Relaxed structures: F-43m ZnSe(100) on I-42d SiO2(110)

8 cells of ZnSe(100) on 5 of SiO2(110), with [001] along [3-3-1]; the film is strained by +2.2% and −3.2% in the plane and +0.7% along its normal. The learned potential PET-MAD placed the film on the substrate, for up to three pairs of terminations. DFT then relaxed up to 6 Å on each side of the interface, with the rest of the substrate held and the rest of the film rigid, and the same atoms of each slab alone.

The strained slab of F-43m ZnSe(100) alone (56 Se and 56 Zn atoms), relaxed in r2SCAN+rVV10:
112
Lattice="4.4754 10.0349 0 -10.3247 5.0174 0 0 0 33.6" pbc="T T F"
Se 0.94 5 6.622
Se -4.229 7.507 6.623
Se 3.173 10.016 6.622
Se -1.987 12.525 6.623
Zn -1.841 1.386 8.344
Zn 1.498 3.604 8.345
Zn -7.002 3.897 8.344
Zn -3.663 6.112 8.346
Zn 0.399 6.405 8.344
Zn 3.736 8.621 8.345
Zn -4.765 8.915 8.344
Zn -1.426 11.13 8.345
Se -0.175 2.5 9.722
Se -5.338 5.009 9.723
Se -1.635 6.262 9.679
Se 2.062 7.518 9.723
Se -6.798 8.771 9.68
Se -3.1 10.026 9.722
Se 0.603 11.28 9.68
Se -4.561 13.788 9.679
Zn -4.572 3.132 11.107
Zn -0.934 4.379 11.109
Zn -9.734 5.641 11.106
Zn -6.097 6.888 11.11
Zn -2.334 8.149 11.106
Zn 1.304 9.398 11.111
Zn -7.496 10.658 11.107
Zn -3.86 11.905 11.109
Se 0.948 5.007 12.539
Se -4.214 7.516 12.538
Se 3.185 10.024 12.538
Se -1.978 12.533 12.539
Se -2.753 3.753 12.571
Se -7.916 6.262 12.572
Se -0.516 8.771 12.571
Se -5.679 11.279 12.571
Zn -2.02 1.872 13.94
Zn -7.182 4.381 13.94
Zn -3.482 5.636 13.94
Zn 0.218 6.89 13.94
Zn -8.644 8.144 13.94
Zn -4.944 9.399 13.94
Zn -1.244 10.653 13.94
Zn -6.407 13.162 13.94
Se -0.169 2.5 15.391
Se -5.331 5.009 15.391
Se -1.631 6.263 15.391
Se 2.069 7.517 15.391
Se -6.793 8.772 15.391
Se -3.094 10.026 15.391
Se 0.607 11.28 15.391
Se -4.556 13.789 15.391
Zn -4.601 3.127 16.783
Zn -0.901 4.381 16.783
Zn -9.763 5.636 16.783
Zn -6.063 6.89 16.783
Zn -2.363 8.144 16.783
Zn 1.337 9.399 16.783
Zn -7.525 10.653 16.783
Zn -3.825 11.907 16.783
Se -2.75 3.754 18.234
Se 0.95 5.009 18.234
Se -7.912 6.263 18.234
Se -4.212 7.517 18.234
Se -0.512 8.772 18.234
Se 3.188 10.026 18.234
Se -5.675 11.28 18.234
Se -1.975 12.535 18.234
Zn -2.02 1.872 19.626
Zn -7.182 4.381 19.626
Zn -3.482 5.636 19.626
Zn 0.218 6.89 19.626
Zn -8.644 8.144 19.626
Zn -4.944 9.399 19.626
Zn -1.244 10.653 19.626
Zn -6.407 13.162 19.626
Se -0.169 2.5 21.077
Se -5.331 5.009 21.077
Se -1.631 6.263 21.077
Se 2.069 7.517 21.077
Se -6.793 8.772 21.077
Se -3.094 10.026 21.077
Se 0.607 11.28 21.077
Se -4.556 13.789 21.077
Zn -4.588 3.111 22.464
Zn -0.914 4.397 22.46
Zn -9.751 5.619 22.464
Zn -6.076 6.906 22.46
Zn -2.351 8.128 22.464
Zn 1.324 9.414 22.46
Zn -7.513 10.637 22.464
Zn -3.839 11.923 22.46
Se -2.748 3.755 23.95
Se 0.946 5.01 23.911
Se -7.911 6.264 23.95
Se -4.217 7.519 23.911
Se -0.511 8.773 23.95
Se 3.183 10.027 23.911
Se -5.673 11.281 23.95
Se -1.979 12.536 23.911
Zn -1.581 2.033 25.239
Zn 1.24 2.974 25.235
Zn -6.743 4.541 25.239
Zn -3.922 5.483 25.235
Zn 0.657 7.05 25.239
Zn 3.478 7.992 25.235
Zn -4.505 9.559 25.239
Zn -1.684 10.501 25.235
Se -0.162 2.492 26.978
Se -5.325 5.001 26.978
Se 2.075 7.51 26.978
Se -3.087 10.018 26.978

The interface (110 O, 56 Se, 55 Si and 56 Zn atoms), relaxed in r2SCAN+rVV10:
277
Lattice="4.4754 10.0349 0 -10.3247 5.0174 0 0 0 50.4" pbc="T T F"
O 0.726 2.079 6.527
O -4.573 7.096 6.527
O 0.452 7.096 6.527
O -4.848 12.114 6.527
O 0.177 12.114 6.527
Si -3.119 2.477 7.382
Si -8.419 7.495 7.382
Si -3.394 7.495 7.382
Si 1.631 7.495 7.382
Si -3.669 12.512 7.382
O -7.555 3.944 7.661
O -2.53 3.944 7.661
O -7.83 8.961 7.661
O -2.805 8.961 7.661
O 2.22 8.961 7.661
O -2.291 1.488 8.349
O -7.591 6.505 8.349
O -2.566 6.505 8.349
O 2.459 6.505 8.349
O -2.841 11.522 8.349
Si -7.795 4.988 8.872
Si -2.771 4.988 8.872
Si -8.07 10.005 8.872
Si -3.045 10.005 8.872
Si 1.98 10.005 8.872
O -9.3 4.742 9.403
O -4.275 4.742 9.403
O 0.75 4.742 9.403
O -4.549 9.76 9.403
O 0.476 9.76 9.403
O -6.785 4.736 10.099
O -1.76 4.736 10.099
O -7.06 9.754 10.099
O -2.035 9.754 10.099
O 2.99 9.754 10.099
Si -10.313 5.017 10.625
Si -5.288 5.017 10.625
Si -0.263 5.017 10.625
Si -5.563 10.035 10.625
Si -0.538 10.035 10.625
O 0.188 1.528 11.113
O -5.112 6.546 11.113
O -0.087 6.546 11.113
O -5.386 11.563 11.113
O -0.362 11.563 11.113
O -4.975 4.034 11.864
O 0.05 4.034 11.864
O -5.25 9.051 11.864
O -0.225 9.051 11.864
O -5.524 14.069 11.864
Si -5.162 2.509 12.355
Si -0.137 2.509 12.355
Si -5.437 7.526 12.355
Si -0.412 7.526 12.355
Si -5.712 12.544 12.355
O -1.65 2.238 12.846
O -6.95 7.256 12.846
O -1.925 7.255 12.846
O 3.1 7.255 12.846
O -2.199 12.273 12.846
O -4.162 2.238 13.592
O 0.863 2.238 13.592
O -4.437 7.255 13.592
O 0.588 7.255 13.592
O -4.712 12.273 13.592
Si -2.65 2.509 14.082
Si -7.95 7.526 14.082
Si -2.925 7.526 14.082
Si 2.1 7.526 14.082
Si -3.199 12.544 14.082
O -7.487 4.034 14.573
O -2.462 4.034 14.573
O -7.762 9.051 14.573
O -2.737 9.051 14.573
O 2.288 9.051 14.573
O -2.325 1.525 15.319
O -7.625 6.543 15.319
O -2.6 6.543 15.319
O 2.425 6.542 15.319
O -2.874 11.56 15.319
Si -7.812 5.017 15.81
Si -2.787 5.017 15.81
Si 2.238 5.017 15.81
Si -3.062 10.035 15.81
Si 1.963 10.035 15.81
O -9.325 4.747 16.301
O -4.3 4.747 16.301
O 0.725 4.747 16.301
O -4.574 9.764 16.301
O 0.45 9.764 16.301
O -6.812 4.747 17.046
O -1.787 4.747 17.046
O -7.087 9.764 17.046
O -2.062 9.764 17.046
O 2.963 9.764 17.046
Si 0 0 17.537
Si -5.3 5.017 17.537
Si -0.275 5.017 17.537
Si -5.574 10.035 17.537
Si -0.55 10.035 17.537
O 0.188 1.525 18.028
O -5.112 6.543 18.028
O -0.087 6.542 18.028
O -5.387 11.56 18.028
O -0.362 11.56 18.028
O -4.975 4.034 18.774
O 0.05 4.034 18.774
O -5.25 9.051 18.774
O -0.225 9.051 18.774
O -5.524 14.069 18.774
Si -5.162 2.509 19.264
Si -0.137 2.509 19.264
Si -5.437 7.526 19.264
Si -0.412 7.526 19.264
Si -5.712 12.544 19.264
O -1.664 2.276 19.708
O -1.929 7.234 19.738
O 3.063 7.414 19.714
O -6.948 7.335 19.824
O -2.193 12.252 19.763
O -4.122 2.335 20.514
O 0.869 2.318 20.529
O -4.447 7.198 20.485
O 0.573 7.151 20.488
O -4.764 12.023 20.451
Si -3.292 12.446 20.929
Si -2.59 2.561 20.996
Si -2.945 7.511 20.957
Si 2.063 7.522 20.982
Si -7.944 7.53 21.089
O -7.948 3.977 21.275
O -2.826 9.067 21.359
O 1.963 9.051 21.513
O -2.285 4.045 21.589
O -7.698 8.946 21.828
O -2.138 1.523 22.148
O 2.657 6.523 22.088
O -7.657 6.405 22.218
O -2.643 6.576 22.231
O -2.876 11.559 22.209
Si -7.494 4.851 22.54
Si -2.64 10.009 22.645
Si 2.363 10.057 22.689
O -5.949 4.436 22.759
Si -2.381 5.104 22.82
Si -7.584 10.154 22.902
O 3.797 9.527 23.216
O -1.119 9.856 23.158
O -0.111 12.224 23.456
O -1.048 5.238 23.736
O 0.613 7.527 23.662
O -6.205 10.154 23.73
Si -4.923 3.735 23.8
O -8.423 4.466 23.85
O -3.569 4.6 23.785
O -3.679 9.593 23.809
O 1.493 5.058 23.954
O 1.337 10.079 24.014
Si -0.186 10.747 24.126
Si 0.252 6.085 24.193
Si -9.929 4.931 24.363
Si -4.838 10.459 24.562
O 0.377 1.428 24.693
O -4.447 11.997 24.679
Zn 1.658 8.266 25.141
O -5.687 3.73 25.209
Zn -2.988 12.922 25.352
Zn -0.12 2.709 25.965
Se -1.152 10.838 26.175
Se 3.761 8.785 26.251
Zn -5.555 5.264 26.413
Se -2.359 2.43 26.511
Se 0.104 6.871 26.502
Se -3.497 6.239 26.569
Se -8.442 8.615 26.708
Se -5.155 9.793 26.712
Se -7.75 4.787 27.05
Zn -0.702 9.033 27.72
Zn -5.84 11.789 27.818
Zn -2.8 4.32 27.923
Zn 2.913 10.649 27.881
Zn 0.953 5.248 28.13
Zn -4.321 7.903 28.054
Zn -8.207 6.923 28.322
Zn -6.731 3.304 28.591
Se 1.124 9.756 29.307
Se -2.437 8.608 29.423
Se 0.242 1.038 29.543
Se -4.616 3.585 29.527
Se -1.017 4.84 29.512
Se 2.734 6.18 29.47
Se -6.173 7.351 29.569
Se -4.104 12.272 29.555
Zn 0.485 11.618 30.838
Zn -0.346 2.967 30.899
Zn -5.463 5.449 30.909
Zn -1.773 6.725 30.86
Zn 1.903 8.005 30.853
Zn -6.943 9.278 30.873
Zn -3.221 10.408 30.887
Zn -4.733 14.243 30.895
Se -2.17 2.319 32.33
Se 1.53 3.574 32.33
Se -7.332 4.828 32.33
Se -3.632 6.082 32.33
Se 0.068 7.337 32.33
Se 3.768 8.591 32.33
Se -5.094 9.845 32.33
Se -1.394 11.1 32.33
Zn -2.902 4.2 33.722
Zn 0.798 5.455 33.722
Zn -8.064 6.709 33.722
Zn -4.364 7.964 33.722
Zn -0.664 9.218 33.722
Zn 3.036 10.472 33.722
Zn -5.826 11.727 33.722
Zn -2.126 12.981 33.722
Se 0.411 1.065 35.173
Se -4.751 3.574 35.173
Se -1.051 4.828 35.173
Se 2.649 6.082 35.173
Se -6.213 7.337 35.173
Se -2.513 8.591 35.173
Se 1.187 9.845 35.173
Se -3.976 12.354 35.173
Zn -0.321 2.946 36.565
Zn -5.483 5.455 36.565
Zn -1.783 6.709 36.565
Zn 1.917 7.964 36.565
Zn -6.945 9.218 36.565
Zn -3.245 10.472 36.565
Zn 0.455 11.727 36.565
Zn -4.708 14.235 36.565
Se -2.17 2.319 38.016
Se 1.53 3.574 38.016
Se -7.332 4.828 38.016
Se -3.632 6.082 38.016
Se 0.068 7.337 38.016
Se 3.768 8.591 38.016
Se -5.094 9.845 38.016
Se -1.394 11.1 38.016
Zn -2.902 4.2 39.408
Zn 0.798 5.455 39.408
Zn -8.064 6.709 39.408
Zn -4.364 7.964 39.408
Zn -0.664 9.218 39.408
Zn 3.036 10.472 39.408
Zn -5.826 11.727 39.408
Zn -2.126 12.981 39.408
Se 0.404 1.055 40.859
Se -4.759 3.564 40.859
Se -1.044 4.834 40.859
Se 2.642 6.073 40.859
Se -6.207 7.343 40.859
Se -2.521 8.582 40.859
Se 1.193 9.851 40.859
Se -3.969 12.36 40.859
Zn -0.321 2.944 42.255
Zn -5.484 5.453 42.255
Zn -1.783 6.708 42.275
Zn 1.916 7.961 42.255
Zn -6.945 9.217 42.275
Zn -3.246 10.47 42.255
Zn 0.455 11.725 42.275
Zn -4.707 14.234 42.275
Se -2.24 2.534 43.764
Se -7.402 5.043 43.764
Se -3.566 5.868 43.763
Se -0.002 7.552 43.764
Se -8.729 8.376 43.763
Se -5.165 10.06 43.764
Se -1.328 10.885 43.763
Se -6.491 13.394 43.763
Zn 0.801 5.457 43.874
Zn -4.362 7.966 43.874
Zn 3.039 10.474 43.874
Zn -2.124 12.983 43.874

The strained slab of F-43m ZnSe(100) alone (56 Se and 56 Zn atoms), relaxed in r2SCAN+rVV10:
112
Lattice="4.4754 10.0349 0 -10.3247 5.0174 0 0 0 30.72" pbc="T T F"
Zn -0.32 2.949 6.646
Zn -5.483 5.457 6.646
Zn 1.916 7.966 6.647
Zn -3.244 10.475 6.647
Se -2.421 2.214 6.787
Se -7.584 4.722 6.785
Se -3.378 6.184 6.784
Se -0.186 7.231 6.786
Se -8.54 8.695 6.786
Se -5.346 9.739 6.786
Se -1.14 11.202 6.786
Se -6.304 13.71 6.785
Zn -2.901 4.2 8.218
Zn 0.802 5.454 8.241
Zn -8.063 6.708 8.217
Zn -4.36 7.963 8.24
Zn -0.662 9.217 8.219
Zn 3.04 10.471 8.241
Zn -5.826 11.725 8.218
Zn -2.122 12.981 8.241
Se 0.412 1.083 9.698
Se -4.75 3.593 9.699
Se -1.049 4.807 9.698
Se 2.649 6.101 9.699
Se -6.211 7.317 9.696
Se -2.512 8.61 9.698
Se 1.19 9.827 9.697
Se -3.974 12.334 9.696
Zn -0.314 2.948 11.094
Zn -5.477 5.457 11.093
Zn -1.776 6.709 11.073
Zn 1.924 7.966 11.094
Zn -6.938 9.218 11.073
Zn -3.239 10.474 11.094
Zn 0.462 11.727 11.073
Zn -4.701 14.236 11.073
Se -2.165 2.32 12.531
Se 1.535 3.574 12.531
Se -7.327 4.829 12.531
Se -3.627 6.083 12.531
Se 0.073 7.338 12.531
Se 3.773 8.592 12.531
Se -5.089 9.846 12.531
Se -1.389 11.101 12.531
Zn -2.897 4.201 13.922
Zn 0.803 5.456 13.922
Zn -8.059 6.71 13.922
Zn -4.359 7.964 13.922
Zn -0.659 9.219 13.922
Zn 3.041 10.473 13.922
Zn -5.821 11.727 13.922
Zn -2.121 12.982 13.922
Se 0.416 1.066 15.374
Se -4.746 3.575 15.374
Se -1.046 4.829 15.374
Se 2.654 6.083 15.374
Se -6.208 7.338 15.374
Se -2.508 8.592 15.374
Se 1.192 9.846 15.374
Se -3.97 12.355 15.374
Zn -0.316 2.947 16.765
Zn -5.478 5.456 16.765
Zn -1.778 6.71 16.765
Zn 1.922 7.964 16.765
Zn -6.94 9.219 16.765
Zn -3.24 10.473 16.765
Zn 0.46 11.727 16.765
Zn -4.702 14.236 16.765
Se -2.165 2.32 18.217
Se 1.535 3.574 18.217
Se -7.327 4.829 18.217
Se -3.627 6.083 18.217
Se 0.073 7.338 18.217
Se 3.773 8.592 18.217
Se -5.089 9.846 18.217
Se -1.389 11.101 18.217
Zn -2.897 4.201 19.608
Zn 0.803 5.456 19.608
Zn -8.059 6.71 19.608
Zn -4.359 7.964 19.608
Zn -0.659 9.219 19.608
Zn 3.041 10.473 19.608
Zn -5.821 11.727 19.608
Zn -2.121 12.982 19.608
Se 0.409 1.056 21.06
Se -4.753 3.565 21.06
Se -1.039 4.835 21.06
Se 2.647 6.074 21.06
Se -6.202 7.344 21.06
Se -2.516 8.582 21.06
Se 1.198 9.852 21.06
Se -3.964 12.361 21.06
Zn -0.316 2.945 22.456
Zn -5.479 5.453 22.456
Zn -1.777 6.709 22.476
Zn 1.921 7.962 22.456
Zn -6.94 9.217 22.476
Zn -3.241 10.471 22.456
Zn 0.46 11.726 22.476
Zn -4.702 14.235 22.476
Se -2.235 2.535 23.964
Se -7.397 5.044 23.964
Se -3.561 5.868 23.964
Se 0.003 7.553 23.964
Se -8.723 8.377 23.964
Se -5.159 10.061 23.964
Se -1.323 10.886 23.964
Se -6.486 13.395 23.964
Zn 0.806 5.458 24.074
Zn -4.356 7.966 24.074
Zn 3.044 10.475 24.074
Zn -2.119 12.984 24.074
